Relaxed surfaces of Al2NiCo (Fm-3m)

Miller indices refer to the conventional cell with roughly a = 5.7 Å. A slab's termination, or an adsorbate's site, needn't be the most stable one. Unless it was free, the lattice is the bulk crystal's, which may come from another functional.

A (210) slab (12 Al, 6 Co and 6 Ni atoms, net moment 1.2 μB), relaxed in RPBE with the first 12 atoms held:
24
Lattice="5.8057 0 0 -2.9028 6.491 0 0 0 21.1601" pbc="T T F"
Al 1.451 0.649 8.957
Al 4.354 0.649 8.957
Ni 0 5.193 9.606
Co 2.903 5.193 9.606
Al -1.451 3.245 10.255
Al 1.451 3.245 10.255
Ni 0 1.298 10.905
Co 2.903 1.298 10.905
Al -1.451 5.842 11.554
Al 1.451 5.842 11.554
Co 0 3.895 12.203
Ni 2.903 3.895 12.203
Co 0 6.473 7.148
Ni 2.903 6.431 7.175
Al -1.427 4.496 7.571
Al 1.427 4.496 7.571
Ni 2.903 2.615 8.343
Co 0 2.618 8.358
Al 1.438 1.958 12.93
Al 4.368 1.958 12.93
Co 0 0.015 13.407
Ni 2.903 0.048 13.407
Al -1.448 4.718 14.055
Al 1.448 4.718 14.055

A (210) slab (12 Al, 6 Co and 6 Ni atoms, net moment 1.2 μB), relaxed in RPBE with the first 12 atoms held:
24
Lattice="5.8057 0 0 -2.9028 6.491 0 0 0 21.1601" pbc="T T F"
Ni 2.903 6.431 5.925
Co 0 6.473 5.898
Al -1.427 4.496 6.321
Al 1.427 4.496 6.321
Co 0 2.618 7.108
Ni 2.903 2.615 7.093
Al 1.451 0.649 7.707
Al 4.354 0.649 7.707
Ni 0 5.193 8.356
Co 2.903 5.193 8.356
Al -1.451 3.245 9.005
Al 1.451 3.245 9.005
Ni 0 1.287 9.683
Co 2.903 1.29 9.687
Al -1.454 5.81 10.273
Al 1.454 5.81 10.273
Co 0 3.797 11.029
Ni 2.903 3.799 10.953
Al 1.442 1.889 11.714
Al 4.364 1.889 11.714
Co 2.903 6.439 12.147
Ni 0 6.463 12.148
Al -1.46 4.661 12.806
Al 1.46 4.661 12.806

A (210) slab (12 Al, 6 Co and 6 Ni atoms, net moment 1.3 μB), relaxed in RPBE with the first 12 atoms held:
24
Lattice="5.8057 0 0 -2.9028 6.491 0 0 0 21.1601" pbc="T T F"
Al -1.448 4.718 5.855
Al 1.448 4.718 5.855
Co 0 0.015 6.503
Ni 2.903 0.048 6.503
Al 1.438 1.958 6.981
Al 4.368 1.958 6.981
Co 0 3.895 7.707
Ni 2.903 3.895 7.707
Al -1.451 5.842 8.356
Al 1.451 5.842 8.356
Ni 0 1.298 9.005
Co 2.903 1.298 9.005
Al -1.456 3.259 9.682
Al 1.456 3.259 9.682
Ni 0 5.223 10.257
Co 2.903 5.229 10.304
Al 1.463 0.724 10.969
Al 4.343 0.724 10.969
Co 0 2.669 11.577
Ni 2.903 2.672 11.601
Al -1.421 4.562 12.332
Al 1.421 4.562 12.332
Ni 0 0 12.734
Co 2.903 0.038 12.772

A (210) slab with Cl added as an adsorbate (12 Al, 1 Cl, 6 Co and 6 Ni atoms, net moment 1.3 μB), relaxed in RPBE with the first 12 atoms held:
25
Lattice="5.8057 0 0 -2.9028 6.491 0 0 0 21.1601" pbc="T T F"
Ni 2.903 6.431 5.925
Co 0 6.473 5.898
Al -1.427 4.496 6.321
Al 1.427 4.496 6.321
Co 0 2.618 7.108
Ni 2.903 2.615 7.093
Al 1.451 0.649 7.707
Al 4.354 0.649 7.707
Ni 0 5.193 8.356
Co 2.903 5.193 8.356
Al -1.451 3.245 9.005
Al 1.451 3.245 9.005
Ni 0 1.297 9.662
Co 2.903 1.283 9.675
Al -1.447 5.8 10.266
Al 1.447 5.8 10.266
Ni 2.903 3.82 10.952
Co 0 3.793 11.094
Al 1.457 1.884 11.696
Al 4.349 1.884 11.696
Co 2.903 6.448 12.068
Ni 0 6.42 12.155
Al -1.504 4.654 12.887
Al 1.504 4.654 12.887
Cl 2.904 3.892 14.721

A (210) slab with Cl added as an adsorbate (12 Al, 1 Cl, 6 Co and 6 Ni atoms, net moment 1.3 μB), relaxed in RPBE with the first 12 atoms held:
25
Lattice="5.8057 0 0 -2.9028 6.491 0 0 0 21.1601" pbc="T T F"
Ni 2.903 6.431 5.925
Co 0 6.473 5.898
Al -1.427 4.496 6.321
Al 1.427 4.496 6.321
Co 0 2.618 7.108
Ni 2.903 2.615 7.093
Al 1.451 0.649 7.707
Al 4.354 0.649 7.707
Ni 0 5.193 8.356
Co 2.903 5.193 8.356
Al -1.451 3.245 9.005
Al 1.451 3.245 9.005
Ni -0.003 1.292 9.671
Co 2.907 1.293 9.684
Al -1.454 5.813 10.257
Al 1.457 5.797 10.266
Co 0.023 3.812 11.029
Ni 2.881 3.805 10.982
Al 1.437 1.876 11.717
Al 4.374 1.907 11.718
Ni 0.036 6.445 12.113
Co 2.884 6.421 12.105
Al -1.448 4.692 12.77
Al 1.461 4.635 12.989
Cl 1.501 3.674 14.941

A (210) slab with OH added as an adsorbate (12 Al, 6 Co, 1 H, 6 Ni and 1 O atoms, net moment 1.2 μB), relaxed in RPBE with the first 12 atoms held:
26
Lattice="5.8057 0 0 -2.9028 6.491 0 0 0 21.1601" pbc="T T F"
Ni 2.903 6.431 5.925
Co 0 6.473 5.898
Al -1.427 4.496 6.321
Al 1.427 4.496 6.321
Co 0 2.618 7.108
Ni 2.903 2.615 7.093
Al 1.451 0.649 7.707
Al 4.354 0.649 7.707
Ni 0 5.193 8.356
Co 2.903 5.193 8.356
Al -1.451 3.245 9.005
Al 1.451 3.245 9.005
Ni 0 1.28 9.662
Co 2.903 1.304 9.667
Al -1.466 5.798 10.274
Al 1.466 5.798 10.274
Co 0 3.823 10.976
Ni 2.903 3.785 11.04
Al 1.405 1.88 11.695
Al 4.401 1.88 11.695
Ni 2.903 0.002 12.051
Co 2.903 6.368 12.179
Al -1.367 4.641 12.898
Al 1.367 4.641 12.898
O 0.001 4.209 14.252
H 0.001 4.75 15.062
